Crystal record: CaTl2SnSe4 (I-42m)

This crystal was modelled from MgTl2SiSe4 (I-42m; itself a constructed crystal) by replacing Mg by Ca, then replacing Si by Sn.

Method
Structure relaxed by HSE06 in our DFT code. Relaxed separately: r2SCAN (our DFT code), the machine-learned potential MACE-MPA-0 and r2SCAN+rVV10 (VASP).

Computing times, on virtual CPUs of a shared AMD EPYC server
Method | k-points | One run
HSE06 (our DFT code) | 5×5×5 | 77 s on 4 CPUs
HSE06 (VASP) | 3×3×3 | not given
r2SCAN (our DFT code) | 5×5×5 | 65 s on 1 CPU
r2SCAN+rVV10 (VASP) | 5×5×5 | not given
PBE0-1/3 (our DFT code) | 3×3×3 | 2 min on 1 CPU
MACE-MPA-0 | n/a | under 1 s on 1 CPU
One run is the wall time to compute the 8-atom cell from scratch, at fixed geometry with those k-points, plus any analysis of its bands, orbitals and charges, which differs between methods. Semilocal runs correct the energies, forces and stresses of HSE06 (VASP) and PBE0-1/3 (our DFT code) for a coarse k-mesh, and a single run's time leaves them out.

Spin-orbit coupling is left out of the properties listed below, though the crystal holds Tl.

Properties
Property | HSE06 | r2SCAN | MACE-MPA-0 | r2SCAN+rVV10
Band gap (eV) | 1.41 | 1.20 | n/a | 1.07
Formation energy (eV/atom) | −0.850 | −0.905 | −0.780 | −0.902
Volume per atom (Å³) | 29.90 | 29.54 | 30.55 | 28.62
Harmonic-mean electron mass (m_e) | n/a | 0.594 | n/a | n/a
Harmonic-mean hole mass (m_e) | n/a | 0.45 | n/a | 0.40
Highest TO phonon at Γ (cm⁻¹) | n/a | n/a | 210 | n/a

In HSE06 the gap is direct. LDA in the program Quantum ESPRESSO disagrees on the band gap, giving 0.24 eV. Local-orbital PBEsol in the program CP2K disagrees on the band gap, giving 0.44 eV.

Stability
At 0 K, PBEsol in our DFT code finds almost no stiffness against one strain, though local-orbital PBEsol in the program CP2K finds no imaginary vibration at the zone centre.

Structure
The crystal is tetragonal, I-42m (No. 121), with a = 8.112 Å, c = 7.270 Å. Its sites are Ca 2a (0, 0, 0); Sn 2b (0, 0, 1/2); Se 8i (0.324, 0.324, 0.214); Tl 4c (0, 1/2, 0). Sn has 4 Se at 2.55 Å.